Relaxed point defects in BaZnAs2O7 (P21/c)

Each is one defect in a periodic cell, named by the atoms that it adds and removes. Nearby atoms may have rearranged, and its site needn't be the most stable one. Unless it was free, the lattice is the bulk crystal's, which may come from another functional.

One O vacancy (As16Ba8O55Zn8, charge +2), loosely relaxed in r2SCAN:
87
Lattice="5.6442 -8.5562 0.0042 5.6442 8.5562 0.0042 0.0131 0 13.3703" pbc="T T T"
O 3.579 -3.126 0.189
O 9.226 -2.874 0.225
As 1.925 -2.768 0.17
O 7.292 -0.717 0.387
O 1.754 -1.045 0.466
O 4.605 -5.589 1.313
O 4.569 2.905 1.332
Zn 6.552 -5.854 1.509
O 6.798 5.055 1.489
Zn 6.58 3.036 1.575
O 2.019 1.2 1.957
As 1.463 -0.385 2.072
As 7.095 -0.206 2.102
O 7.572 1.396 2.055
O 5.506 -0.542 2.431
O 5.487 8.051 2.433
Ba 4.411 -2.987 2.914
Ba 4.488 5.587 2.94
O 8.173 -1.053 3.074
O 2.479 -1.144 3.18
O 6.089 -5.278 3.385
O 5.995 3.233 3.577
Ba 4.089 1.252 3.852
Ba 9.736 1.301 3.866
O 3.078 3.715 4.186
O 8.668 3.751 4.203
As 7.125 -4.58 4.547
O 6.653 -2.964 4.577
As 7.077 3.98 4.643
O 6.578 5.579 4.77
Zn 1.856 -1.281 5.201
Zn 7.539 -1.284 5.153
O 1.688 0.779 5.189
O 7.325 0.763 5.195
O 3.865 -1.433 5.384
O 9.541 -1.388 5.4
O 6.753 -5.245 6.125
O 6.848 3.279 6.242
O 4.951 -7.278 6.487
As 6.61 -6.974 6.498
O 4.942 1.277 6.523
As 6.603 1.557 6.51
As 4.672 -1.639 6.845
O 6.332 -1.343 6.799
As 4.687 6.989 6.879
O 6.341 7.305 6.909
O 4.476 -3.364 7.177
O 4.499 5.265 7.22
O 7.398 1.327 7.984
O 1.776 1.422 7.965
O 4.006 -0.825 8.174
O 9.572 -0.772 8.176
Zn 3.782 1.254 8.212
Zn 9.414 1.266 8.158
O 4.711 -5.649 8.715
O 4.649 2.99 8.733
As 4.229 -4.037 8.788
As 4.172 4.6 8.81
O 2.641 -3.796 9.219
O 8.221 -3.702 9.209
Ba 7.109 -1.245 9.355
Ba 1.625 -1.342 9.541
O 5.316 -3.271 9.84
O 5.207 5.374 9.926
O 3.166 0.985 10.223
O 8.731 1.028 10.244
Ba 6.911 -5.628 10.484
Ba 6.815 2.945 10.476
O 5.727 -8.204 10.934
O 5.825 0.489 10.982
As 4.214 0.261 11.34
O 3.747 -1.351 11.445
As 9.784 0.396 11.368
O 9.128 -1.259 11.612
Zn 4.754 -2.998 11.81
O 4.59 -5.059 11.899
O 4.403 3.415 11.93
Zn 4.84 5.349 11.906
O 6.825 -2.722 12.001
O 6.777 5.6 12.07
As 8.031 -1.973 12.868
O 3.851 0.944 12.932
O 9.602 1.05 12.958
As 9.425 2.826 13.228
O 7.761 3.045 13.183
As 3.71 2.661 13.285
O 2.068 3.091 13.328

One O vacancy (As16Ba8O55Zn8, charge +1, atomic moments summing to 0.8 μB), loosely relaxed in r2SCAN:
87
Lattice="5.6442 -8.5562 0.0042 5.6442 8.5562 0.0042 0.0131 0 13.3703" pbc="T T T"
O 3.587 -3.077 0.174
As 1.922 -2.793 0.156
O 9.167 -2.809 0.154
O 1.715 -1.065 0.464
O 6.755 -1.612 1.021
O 4.595 -5.689 1.293
O 4.565 2.948 1.311
Zn 6.55 -5.833 1.494
Zn 6.597 2.936 1.526
O 6.824 4.998 1.475
O 7.437 1.135 1.75
O 1.989 1.199 1.949
As 1.443 -0.388 2.062
As 6.967 -0.389 2.28
O 5.471 8.042 2.435
Ba 4.449 5.59 2.827
Ba 4.425 -2.956 2.853
O 5.488 -0.511 3.021
O 2.465 -1.136 3.172
O 8.225 -0.982 3.237
O 6.092 -5.241 3.365
O 6.049 3.16 3.524
Ba 9.716 1.295 3.829
Ba 3.992 1.342 3.909
O 3.057 3.814 4.199
O 8.683 3.766 4.173
As 7.092 -4.528 4.549
O 6.591 -2.93 4.624
As 7.082 3.978 4.591
O 6.552 5.569 4.685
Zn 1.836 -1.295 5.179
Zn 7.542 -1.254 5.202
O 1.631 0.782 5.167
O 7.413 0.813 5.256
O 3.829 -1.407 5.414
O 9.558 -1.383 5.414
O 6.733 -5.238 6.111
O 6.834 3.327 6.21
O 4.929 -7.274 6.487
As 6.586 -6.966 6.489
O 4.967 1.298 6.509
As 6.625 1.604 6.523
O 6.33 -1.3 6.831
As 4.67 -1.606 6.854
As 4.711 6.985 6.879
O 6.372 7.288 6.899
O 4.486 -3.331 7.175
O 4.536 5.255 7.188
O 1.785 1.433 7.935
O 7.396 1.397 8.011
O 4.002 -0.793 8.184
O 9.611 -0.775 8.181
Zn 3.789 1.264 8.203
Zn 9.416 1.287 8.177
O 4.76 -5.617 8.674
O 4.68 2.975 8.702
As 4.248 -4.019 8.781
As 4.22 4.591 8.78
O 2.652 -3.802 9.199
O 8.267 -3.694 9.155
Ba 7.169 -1.244 9.415
Ba 1.644 -1.337 9.553
O 5.316 -3.241 9.837
O 5.282 5.331 9.879
O 3.196 1.019 10.217
O 8.804 1.072 10.201
Ba 6.945 -5.553 10.492
Ba 6.831 2.972 10.503
O 5.847 -8.047 10.835
O 5.848 0.509 11.019
As 9.896 0.343 11.247
As 4.228 0.287 11.343
O 3.76 -1.324 11.444
O 9.387 -1.295 11.381
O 4.625 -5.06 11.908
Zn 4.816 -2.963 11.851
O 6.826 -2.692 11.942
O 4.389 3.481 11.906
Zn 4.762 5.486 11.878
O 6.759 5.58 12.065
O 3.858 0.993 12.925
O 9.632 0.976 12.862
As 7.888 -1.835 12.962
As 9.463 2.724 13.178
O 7.807 3.017 13.172
O 7.703 -5.447 13.322
As 3.709 2.721 13.258

One Ba vacancy (As16Ba7O56Zn8, charge -2), relaxed in r2SCAN:
87
Lattice="5.6442 -8.5562 0.0042 5.6442 8.5562 0.0042 0.0131 0 13.3703" pbc="T T T"
O 3.531 -2.99 0.169
O 9.173 -3.015 0.18
As 1.877 -2.659 0.177
As 7.513 -2.687 0.176
O 7.301 -0.971 0.455
O 1.719 -0.941 0.491
O 4.617 -5.527 1.193
O 4.576 2.902 1.308
O 6.792 -3.509 1.456
O 6.77 5.085 1.461
Zn 6.573 -5.59 1.571
Zn 6.616 3.029 1.552
O 7.517 1.332 1.852
O 1.94 1.32 1.978
As 1.383 -0.266 2.114
As 7.071 -0.252 2.079
O 5.46 -0.494 2.467
O 5.441 8.027 2.456
Ba 4.472 -3.011 2.867
Ba 4.424 5.653 2.924
O 8.065 -1.136 3.104
O 2.476 -1.04 3.163
O 6.038 -5.274 3.5
O 6.017 3.261 3.53
Ba 4.081 1.299 3.827
O 8.696 3.876 4.231
O 3.043 3.765 4.27
As 7.067 -4.562 4.613
As 7.102 4.005 4.603
O 6.601 -2.952 4.785
O 6.536 5.596 4.753
Zn 7.562 -1.21 5.099
O 7.184 0.751 5.136
Zn 1.862 -1.28 5.152
O 1.795 0.756 5.284
O 9.516 -1.515 5.422
O 3.9 -1.38 5.391
O 6.751 -5.28 6.203
O 6.801 3.287 6.197
As 6.592 -7.008 6.514
O 4.914 1.301 6.539
As 6.587 1.561 6.477
O 4.973 -7.415 6.573
As 4.699 -1.577 6.859
O 6.353 -1.284 6.913
As 4.697 6.942 6.867
O 6.362 7.218 6.922
O 4.468 -3.31 7.161
O 4.524 5.199 7.214
O 7.413 1.355 7.944
O 1.767 1.412 8
O 9.591 -0.853 8.189
O 3.942 -0.802 8.168
Zn 9.418 1.237 8.161
Zn 3.757 1.27 8.197
O 4.691 -5.602 8.662
O 4.714 2.939 8.747
As 4.234 -3.991 8.76
As 4.252 4.554 8.81
O 8.306 -3.753 9.243
O 2.648 -3.736 9.203
Ba 1.595 -1.289 9.542
Ba 7.251 -1.304 9.538
O 5.322 -3.235 9.814
O 5.327 5.311 9.879
O 3.159 1.036 10.24
O 8.808 1.025 10.194
Ba 6.868 -5.581 10.501
Ba 6.901 2.978 10.511
O 5.826 -8.025 10.842
O 5.84 0.53 10.843
As 4.254 0.288 11.289
As 9.881 0.295 11.282
O 3.788 -1.324 11.372
O 9.416 -1.315 11.4
O 4.463 -5.062 11.792
Zn 4.715 -3.022 11.845
O 4.549 3.475 11.909
Zn 4.719 5.543 11.881
O 6.726 -2.906 12.066
O 6.726 5.706 12.077
O 4.034 0.96 12.896
O 9.639 1.002 12.869
O 7.766 3.037 13.142
As 3.793 2.692 13.21
As 9.426 2.74 13.165
O 2.132 2.959 13.159

One Ba vacancy (As16Ba7O56Zn8, charge -1, atomic moments summing to 0.9 μB), relaxed in r2SCAN:
87
Lattice="5.6442 -8.5562 0.0042 5.6442 8.5562 0.0042 0.0131 0 13.3703" pbc="T T T"
O 3.529 -2.983 0.174
O 9.179 -3.009 0.187
As 1.876 -2.652 0.175
As 7.521 -2.694 0.174
O 7.307 -0.971 0.465
O 1.71 -0.932 0.503
O 4.634 -5.527 1.195
O 4.595 2.893 1.311
O 6.803 -3.503 1.47
Zn 6.635 3.046 1.543
O 6.775 5.093 1.47
Zn 6.597 -5.578 1.559
O 7.523 1.338 1.886
O 1.922 1.327 2.008
As 1.36 -0.264 2.117
As 7.063 -0.254 2.071
O 5.459 -0.498 2.471
O 5.421 8.028 2.473
Ba 4.445 -3.008 2.835
Ba 4.421 5.643 2.907
O 8.056 -1.11 3.13
O 2.457 -1.03 3.173
O 6.043 -5.262 3.488
O 6.04 3.256 3.514
Ba 4.089 1.292 3.853
O 8.715 3.866 4.225
O 3.046 3.752 4.251
As 7.08 -4.568 4.619
As 7.119 3.989 4.605
O 6.556 5.585 4.732
O 6.614 -2.949 4.751
Zn 7.541 -1.206 5.127
O 7.169 0.746 5.126
Zn 1.85 -1.27 5.154
O 1.786 0.762 5.276
O 9.498 -1.532 5.416
O 3.892 -1.38 5.383
O 6.747 -5.276 6.196
O 6.815 3.279 6.189
As 6.587 -7.01 6.518
O 4.913 1.308 6.54
As 6.587 1.553 6.483
O 4.968 -7.411 6.568
As 4.687 -1.579 6.854
O 6.346 -1.282 6.893
As 4.688 6.934 6.859
O 6.355 7.22 6.891
O 4.472 -3.309 7.154
O 4.534 5.194 7.207
O 7.42 1.341 7.938
O 1.767 1.413 7.997
O 9.597 -0.853 8.182
O 3.946 -0.794 8.163
Zn 9.43 1.236 8.176
Zn 3.761 1.273 8.212
O 4.699 -5.6 8.654
O 4.723 2.937 8.742
As 4.232 -3.992 8.757
As 4.254 4.55 8.806
O 8.305 -3.758 9.229
O 2.645 -3.741 9.192
Ba 1.597 -1.293 9.54
Ba 7.248 -1.305 9.542
O 5.319 -3.235 9.813
O 5.324 5.31 9.876
O 3.157 1.037 10.241
O 8.81 1.025 10.193
Ba 6.863 -5.584 10.495
Ba 6.906 2.975 10.507
O 5.838 0.527 10.845
O 5.825 -8.03 10.854
As 4.251 0.286 11.288
As 9.878 0.294 11.285
O 3.779 -1.324 11.379
O 9.407 -1.314 11.409
O 4.445 -5.056 11.794
Zn 4.71 -3.017 11.837
O 4.549 3.479 11.913
Zn 4.715 5.546 11.87
O 6.724 -2.912 12.074
O 6.723 5.708 12.081
O 4.03 0.959 12.9
O 9.628 1.002 12.876
As 3.806 2.688 13.214
As 9.436 2.737 13.171
O 2.14 2.966 13.183
O 7.77 3.037 13.176

One Zn vacancy (As16Ba8O56Zn7, charge -2), relaxed in r2SCAN:
87
Lattice="5.6442 -8.5562 0.0042 5.6442 8.5562 0.0042 0.0131 0 13.3703" pbc="T T T"
O 3.533 -2.954 0.204
O 9.189 -3.039 0.224
As 1.871 -2.686 0.152
As 7.535 -2.709 0.178
O 1.599 -0.962 0.46
O 7.372 -0.969 0.489
O 4.573 -5.569 1.349
O 4.591 2.877 1.282
Zn 6.587 -5.521 1.533
O 6.785 -3.464 1.499
Zn 6.607 3.022 1.492
O 6.771 5.073 1.457
O 1.88 1.331 1.956
O 7.51 1.321 1.988
As 1.401 -0.275 2.069
As 7.068 -0.296 2.084
O 5.47 -0.559 2.467
O 5.467 8.05 2.547
Ba 4.423 -2.998 2.879
Ba 4.442 5.593 2.886
O 2.494 -1.045 3.103
O 8.133 -1.03 3.174
O 6 3.236 3.521
O 6.001 -5.326 3.556
Ba 4.083 1.298 3.778
Ba 9.664 1.304 3.881
O 3.023 3.753 4.105
O 8.653 3.743 4.183
As 7.093 -4.57 4.607
As 7.063 3.967 4.622
O 6.619 -2.958 4.701
O 6.61 5.587 4.672
Zn 1.899 -1.256 5.147
Zn 7.527 -1.251 5.216
O 1.876 0.789 5.237
O 3.912 -1.43 5.331
O 7.299 0.785 5.254
O 9.525 -1.419 5.411
O 6.913 -5.254 6.204
O 6.811 3.288 6.217
O 5.014 -7.313 6.297
O 4.85 1.329 6.374
As 6.622 -7.002 6.477
As 6.523 1.554 6.565
As 4.661 -1.595 6.839
O 6.384 7.242 6.814
O 6.315 -1.275 6.871
As 4.717 6.945 6.873
O 4.57 5.166 7.102
O 4.455 -3.297 7.164
O 1.741 1.373 7.972
O 3.883 -0.764 8.09
Zn 3.742 1.274 8.124
O 7.083 1.318 8.1
O 9.715 -0.997 8.271
O 4.796 -5.536 8.705
O 4.637 2.938 8.667
As 4.222 4.567 8.719
As 4.267 -3.978 8.803
O 8.278 -3.699 9.134
O 2.676 -3.687 9.238
Ba 1.507 -1.264 9.492
Ba 7.356 -1.142 9.493
O 5.307 -3.092 9.836
O 5.313 5.262 9.818
O 3.133 1.032 10.198
Ba 6.835 -5.584 10.402
Ba 6.916 2.925 10.37
O 8.675 1.048 10.573
O 5.836 -8.022 10.934
O 5.787 0.488 10.922
As 4.183 0.274 11.281
O 3.664 -1.318 11.422
As 9.897 0.296 11.401
O 9.478 -1.338 11.494
Zn 4.709 -2.975 11.806
Zn 4.732 5.511 11.82
O 4.586 -5.037 11.949
O 4.541 3.474 11.892
O 6.732 -2.882 12.089
O 6.737 5.647 12.061
O 3.914 0.974 12.887
O 9.82 0.987 13.055
As 3.777 2.704 13.188
As 9.478 2.705 13.231
O 2.124 3.045 13.186
O 7.815 2.991 13.182

One Zn vacancy (As16Ba8O56Zn7, charge -1, atomic moments summing to 0.9 μB), loosely relaxed in r2SCAN:
87
Lattice="5.6442 -8.5562 0.0042 5.6442 8.5562 0.0042 0.0131 0 13.3703" pbc="T T T"
O 3.529 -2.954 0.208
O 9.166 -3.043 0.203
As 1.866 -2.695 0.163
As 7.515 -2.7 0.167
O 1.598 -0.97 0.476
O 7.354 -0.966 0.493
O 4.6 2.839 1.282
O 4.574 -5.596 1.35
Zn 6.582 -5.519 1.532
O 6.757 -3.469 1.475
Zn 6.615 3.003 1.509
O 6.774 5.055 1.464
O 1.871 1.338 1.966
O 7.55 1.322 2.004
As 1.372 -0.262 2.072
As 7.078 -0.288 2.095
O 5.481 -0.531 2.5
O 5.431 8.08 2.53
Ba 4.395 -2.974 2.873
Ba 4.453 5.607 2.854
O 2.442 -1.022 3.143
O 8.152 -1.022 3.175
O 5.988 3.232 3.532
O 5.983 -5.294 3.581
Ba 4.046 1.306 3.79
Ba 9.676 1.326 3.906
O 3.02 3.783 4.066
O 8.637 3.759 4.209
As 7.102 -4.512 4.578
As 7.04 3.97 4.637
O 6.614 -2.909 4.671
O 6.57 5.585 4.71
Zn 1.831 -1.239 5.152
Zn 7.539 -1.221 5.197
O 1.612 0.852 5.21
O 3.857 -1.338 5.334
O 7.316 0.805 5.266
O 9.539 -1.349 5.446
O 7.003 -5.146 6.219
O 6.783 3.289 6.235
O 4.848 1.289 6.397
As 6.651 -6.846 6.548
O 4.959 -6.967 6.565
As 6.522 1.555 6.575
As 4.66 -1.547 6.804
O 6.36 7.311 6.835
O 6.317 -1.271 6.852
As 4.708 6.931 6.905
O 4.462 -3.285 7.051
O 4.575 5.161 7.116
O 1.802 1.429 7.992
O 3.907 -0.805 8.122
O 7.086 1.311 8.109
Zn 3.798 1.244 8.176
O 9.712 -1.004 8.302
O 4.945 -5.574 8.459
As 4.268 -4.014 8.635
O 4.663 2.928 8.679
As 4.232 4.551 8.738
O 2.677 -3.845 9.079
O 8.288 -3.727 9.156
Ba 1.526 -1.315 9.513
Ba 7.358 -1.165 9.493
O 5.304 -3.3 9.777
O 5.324 5.249 9.833
O 3.16 0.986 10.206
Ba 6.893 2.895 10.421
Ba 6.909 -5.607 10.492
O 8.72 1.059 10.52
O 5.854 -8.04 10.902
O 5.814 0.465 10.942
As 4.211 0.228 11.29
O 3.727 -1.384 11.357
As 9.912 0.281 11.371
O 9.474 -1.346 11.469
Zn 4.708 -3.039 11.828
Zn 4.719 5.497 11.831
O 4.59 -5.069 11.945
O 4.526 3.44 11.892
O 6.719 -2.88 12.069
O 6.736 5.64 12.066
O 3.907 0.92 12.888
O 9.826 0.962 13.028
As 3.78 2.66 13.194
As 9.479 2.671 13.235
O 2.129 3.007 13.187
O 7.819 2.971 13.183

One As vacancy (As15Ba8O56Zn8, charge -5), loosely relaxed in r2SCAN:
87
Lattice="5.6442 -8.5562 0.0042 5.6442 8.5562 0.0042 0.0131 0 13.3703" pbc="T T T"
O 3.964 4.861 0.127
O 3.557 -2.938 0.233
As 1.884 -2.732 0.176
O 1.555 -1.011 0.457
O 7.236 -0.886 0.507
O 4.688 -5.51 1.199
O 4.62 2.709 1.326
Zn 6.727 -5.48 1.447
O 6.814 5.026 1.485
Zn 6.56 2.95 1.561
As 7.057 -0.287 2.027
O 1.771 1.276 2.011
As 1.342 -0.339 2.083
O 7.51 1.377 2.19
O 7.177 -3.947 2.509
O 5.403 7.943 2.518
Ba 4.141 5.493 2.629
O 5.516 -0.525 2.708
Ba 4.555 -2.995 2.858
O 2.462 -1.098 3.095
O 8.131 -0.986 3.202
O 5.893 3.294 3.583
O 5.784 -5.53 3.844
Ba 4.003 1.314 3.766
Ba 9.648 1.256 3.874
O 8.582 3.815 4.109
As 7.076 -4.504 4.266
O 3.084 3.705 4.37
As 7.005 4.058 4.584
O 6.539 5.662 4.726
O 6.519 -2.979 4.833
Zn 7.463 -1.29 5.102
Zn 1.873 -1.234 5.173
O 1.699 0.757 5.209
O 3.902 -1.326 5.298
O 7.358 0.799 5.294
O 9.513 -1.325 5.446
O 6.872 -5.207 6.178
O 6.836 3.349 6.205
O 4.979 -7.317 6.508
As 6.629 -6.858 6.459
O 4.946 1.319 6.511
As 6.602 1.625 6.551
As 4.655 -1.599 6.791
O 6.301 -1.279 6.906
As 4.703 6.999 6.879
O 6.369 7.241 6.927
O 4.275 -3.325 6.953
O 4.511 5.261 7.148
O 1.756 1.371 7.939
O 3.828 -0.797 8.03
O 7.421 1.458 8.017
O 9.62 -0.807 8.224
Zn 9.433 1.214 8.205
Zn 3.736 1.294 8.219
O 4.587 -5.598 8.615
As 4.122 -3.981 8.599
O 4.809 2.967 8.616
As 4.294 4.559 8.744
O 2.518 -3.763 9.021
O 8.343 -3.786 9.14
O 5.215 -3.129 9.508
Ba 1.661 -1.246 9.573
O 5.347 5.362 9.801
Ba 7.243 -1.432 9.888
O 3.131 1.065 10.167
O 8.834 0.97 10.292
Ba 6.946 2.955 10.526
Ba 6.835 -5.357 10.616
O 5.78 0.589 10.74
O 5.884 -7.947 10.858
As 4.214 0.436 11.334
O 3.767 -1.217 11.401
As 9.969 0.296 11.351
O 9.6 -1.325 11.528
O 4.554 3.321 11.638
O 6.669 -3.047 11.732
O 4.332 -5.037 11.758
Zn 4.748 5.446 11.831
Zn 4.911 -2.723 12.027
O 6.826 5.599 12.04
O 9.758 1.02 12.945
O 3.997 1.106 12.873
As 9.458 2.761 13.163
O 2.139 2.933 13.158
O 7.784 2.957 13.239
As 3.842 3.116 13.208

One As vacancy (As15Ba8O56Zn8, charge -4, atomic moments summing to 0.8 μB), loosely relaxed in r2SCAN:
87
Lattice="5.6442 -8.5562 0.0042 5.6442 8.5562 0.0042 0.0131 0 13.3703" pbc="T T T"
O 3.911 4.903 0.078
As 1.846 -2.739 0.188
O 3.524 -2.95 0.25
O 1.549 -1.022 0.481
O 7.162 -0.998 0.469
O 4.673 -5.548 1.235
O 4.598 2.753 1.293
Zn 6.724 -5.517 1.478
Zn 6.547 2.928 1.535
O 6.78 5.002 1.484
As 7.024 -0.337 1.974
O 1.79 1.259 2.01
As 1.341 -0.35 2.109
O 7.494 1.327 2.075
O 7.16 -3.963 2.513
O 5.4 7.941 2.535
Ba 4.134 5.481 2.617
O 5.49 -0.539 2.682
Ba 4.551 -3.014 2.885
O 2.456 -1.11 3.127
O 8.114 -0.998 3.154
O 5.907 3.263 3.563
Ba 4.005 1.313 3.761
Ba 9.621 1.264 3.831
O 5.798 -5.555 3.876
O 8.577 3.809 4.126
As 7.085 -4.514 4.276
O 3.096 3.702 4.354
As 6.993 4.047 4.576
O 6.516 5.646 4.727
O 6.529 -2.987 4.845
Zn 7.467 -1.294 5.063
Zn 1.862 -1.251 5.183
O 1.729 0.744 5.235
O 7.345 0.792 5.267
O 3.895 -1.402 5.355
O 9.51 -1.305 5.421
O 6.921 -5.202 6.191
O 6.811 3.34 6.201
O 4.99 -7.28 6.499
As 6.648 -6.85 6.458
O 4.95 1.29 6.52
As 6.603 1.616 6.533
As 4.689 -1.604 6.831
O 6.334 -1.266 6.914
As 4.686 7.012 6.858
O 6.354 7.23 6.927
O 4.41 -3.332 7.113
O 4.446 5.283 7.148
O 1.755 1.375 7.955
O 7.435 1.45 7.999
O 3.897 -0.807 8.096
O 9.612 -0.767 8.194
Zn 3.739 1.289 8.203
Zn 9.466 1.273 8.167
O 4.758 2.989 8.609
O 4.694 -5.593 8.702
As 4.244 -3.975 8.748
As 4.271 4.588 8.749
O 2.655 -3.731 9.195
O 8.342 -3.72 9.224
Ba 7.261 -1.279 9.643
Ba 1.652 -1.248 9.551
O 5.356 -3.167 9.705
O 5.37 5.366 9.778
O 3.141 1.046 10.158
O 8.838 1.029 10.253
Ba 6.899 2.972 10.515
Ba 6.935 -5.497 10.565
O 5.873 -7.973 10.844
O 5.782 0.577 10.751
As 9.942 0.304 11.313
As 4.213 0.426 11.341
O 9.528 -1.311 11.45
O 3.752 -1.223 11.39
O 4.503 3.337 11.605
O 6.605 -2.917 11.745
O 4.463 -4.977 11.83
Zn 4.736 5.479 11.798
Zn 4.736 -2.8 12.014
O 6.804 5.609 12.042
O 9.746 1.034 12.904
O 3.965 1.121 12.86
O 2.098 2.975 13.14
As 3.832 -5.787 13.17
O 7.807 2.991 13.189
As 3.808 3.155 13.185

One interstitial O atom (As16Ba8O57Zn8, charge -2), loosely relaxed in r2SCAN:
89
Lattice="5.6442 -8.5562 0.0042 5.6442 8.5562 0.0042 0.0131 0 13.3703" pbc="T T T"
O 3.499 -3.019 0.205
As 1.842 -2.729 0.164
As 7.529 -2.633 0.286
O 1.626 -0.997 0.487
O 6.124 -1.453 0.837
O 8.485 -1.295 0.852
O 4.611 -5.636 1.282
O 4.551 2.969 1.263
O 6.71 5.008 1.419
Zn 6.647 -5.6 1.473
Zn 6.552 2.872 1.463
O 7.092 -3.691 1.591
O 7.467 1.149 1.745
As 7.063 -0.488 2.044
O 1.904 1.292 2.011
As 1.43 -0.315 2.101
O 5.499 8.021 2.579
Ba 4.302 5.606 2.7
Ba 4.594 -2.879 2.794
O 2.534 -1.075 3.133
O 5.709 -0.46 3.126
O 8.192 -0.986 3.275
O 6.044 3.194 3.495
O 6.012 -5.369 3.577
Ba 9.631 1.322 3.728
Ba 4.061 1.331 3.795
O 8.672 3.868 4.139
O 3.043 3.791 4.22
As 7.064 4.054 4.53
As 7.081 -4.571 4.612
O 6.513 5.639 4.621
O 6.566 -2.984 4.762
Zn 1.86 -1.286 5.145
Zn 7.422 -1.16 5.074
O 1.734 0.761 5.22
O 7.482 0.918 5.315
O 3.864 -1.403 5.42
O 9.525 -1.317 5.409
O 6.876 -5.269 6.231
O 6.805 3.429 6.174
O 4.979 -7.265 6.496
As 6.642 -6.989 6.517
O 5.001 1.328 6.505
As 6.648 1.706 6.537
As 4.689 7.018 6.848
As 4.72 -1.575 6.855
O 6.373 -1.24 6.85
O 6.363 7.265 6.897
O 4.457 5.282 7.14
O 4.552 -3.306 7.187
O 1.805 1.36 7.983
O 7.431 1.539 8.028
O 4.01 -0.782 8.172
O 9.616 -0.755 8.181
Zn 3.833 1.273 8.236
Zn 9.443 1.291 8.2
O 4.759 2.995 8.628
O 4.748 -5.583 8.692
As 4.273 4.598 8.742
As 4.285 -3.97 8.796
O 2.687 -3.728 9.188
O 8.335 -3.728 9.214
Ba 1.687 -1.269 9.575
Ba 7.267 -1.285 9.59
O 5.366 5.374 9.773
O 5.353 -3.204 9.855
O 8.839 1.045 10.229
O 3.217 1.055 10.214
Ba 6.921 -5.551 10.513
Ba 6.913 2.989 10.499
O 5.866 -8.017 10.807
O 5.867 0.553 10.828
As 9.933 0.299 11.284
O 9.463 -1.309 11.408
As 4.288 0.385 11.366
O 3.823 -1.245 11.452
O 4.566 3.433 11.715
Zn 4.713 5.51 11.776
O 4.555 -4.99 11.887
Zn 4.802 -2.889 11.959
O 6.737 5.676 12.037
O 6.785 -2.885 12.127
O 9.739 1.024 12.868
O 4.087 1.133 12.899
O 2.044 2.786 13.058
As 3.73 2.986 13.143
O 7.809 3.01 13.148
As 9.473 2.745 13.179
O 3.481 5.007 13.298

One interstitial O atom (As16Ba8O57Zn8, charge -1, atomic moments summing to 0.9 μB), loosely relaxed in r2SCAN:
89
Lattice="5.6442 -8.5562 0.0042 5.6442 8.5562 0.0042 0.0131 0 13.3703" pbc="T T T"
O 3.506 -3.006 0.202
As 1.849 -2.71 0.16
As 7.553 -2.67 0.259
O 1.624 -0.982 0.488
O 6.097 -1.329 0.789
O 8.457 -1.275 0.87
O 4.605 -5.629 1.292
O 4.549 2.969 1.267
Zn 6.558 2.932 1.443
O 6.728 5.032 1.429
Zn 6.638 -5.595 1.469
O 7.029 -3.644 1.577
O 7.463 1.186 1.756
As 7.136 -0.463 1.921
O 1.895 1.3 2.024
As 1.438 -0.314 2.106
O 5.512 8.003 2.603
Ba 4.344 5.576 2.73
Ba 4.555 -2.974 2.791
O 2.571 -1.059 3.125
O 5.794 -0.535 3.097
O 8.114 -0.97 3.28
O 6.039 3.203 3.484
O 6.014 -5.35 3.572
Ba 4.054 1.349 3.811
Ba 9.665 1.322 3.785
O 8.673 3.826 4.143
O 3.044 3.778 4.212
As 7.068 4.032 4.54
As 7.085 -4.565 4.618
O 6.547 5.628 4.622
O 6.591 -2.969 4.744
Zn 1.884 -1.285 5.147
Zn 7.468 -1.199 5.157
O 1.74 0.771 5.216
O 7.434 0.88 5.276
O 3.89 -1.396 5.411
O 9.525 -1.329 5.401
O 6.875 -5.264 6.229
O 6.807 3.396 6.171
O 4.98 -7.261 6.491
As 6.644 -6.988 6.519
O 4.989 1.317 6.498
As 6.64 1.673 6.53
As 4.694 7.012 6.847
As 4.72 -1.575 6.863
O 6.376 -1.245 6.868
O 6.363 7.273 6.875
O 4.458 5.282 7.141
O 4.551 -3.303 7.187
O 1.801 1.36 7.984
O 7.434 1.501 8.011
O 4.008 -0.778 8.174
O 9.616 -0.754 8.17
Zn 3.829 1.279 8.235
Zn 9.45 1.291 8.211
O 4.755 2.996 8.628
O 4.746 -5.582 8.688
As 4.264 4.597 8.746
As 4.275 -3.972 8.794
O 2.676 -3.731 9.182
O 8.326 -3.73 9.215
Ba 1.677 -1.272 9.568
Ba 7.266 -1.283 9.587
O 5.354 5.375 9.78
O 5.341 -3.206 9.858
O 8.838 1.044 10.232
O 3.218 1.059 10.215
Ba 6.911 -5.563 10.498
Ba 6.908 2.988 10.491
O 5.861 -8.028 10.82
O 5.869 0.549 10.85
As 9.926 0.297 11.292
O 9.442 -1.306 11.441
As 4.283 0.372 11.357
O 3.805 -1.249 11.452
O 4.56 3.443 11.74
Zn 4.713 5.516 11.776
O 4.565 -4.992 11.895
Zn 4.785 -2.901 11.925
O 6.734 5.681 12.043
O 6.775 -2.854 12.124
O 9.724 1.027 12.877
O 4.069 1.113 12.902
O 2.047 2.819 13.073
As 3.738 2.929 13.145
O 7.81 3.024 13.15
As 9.472 2.748 13.182
O 3.482 5.046 13.327
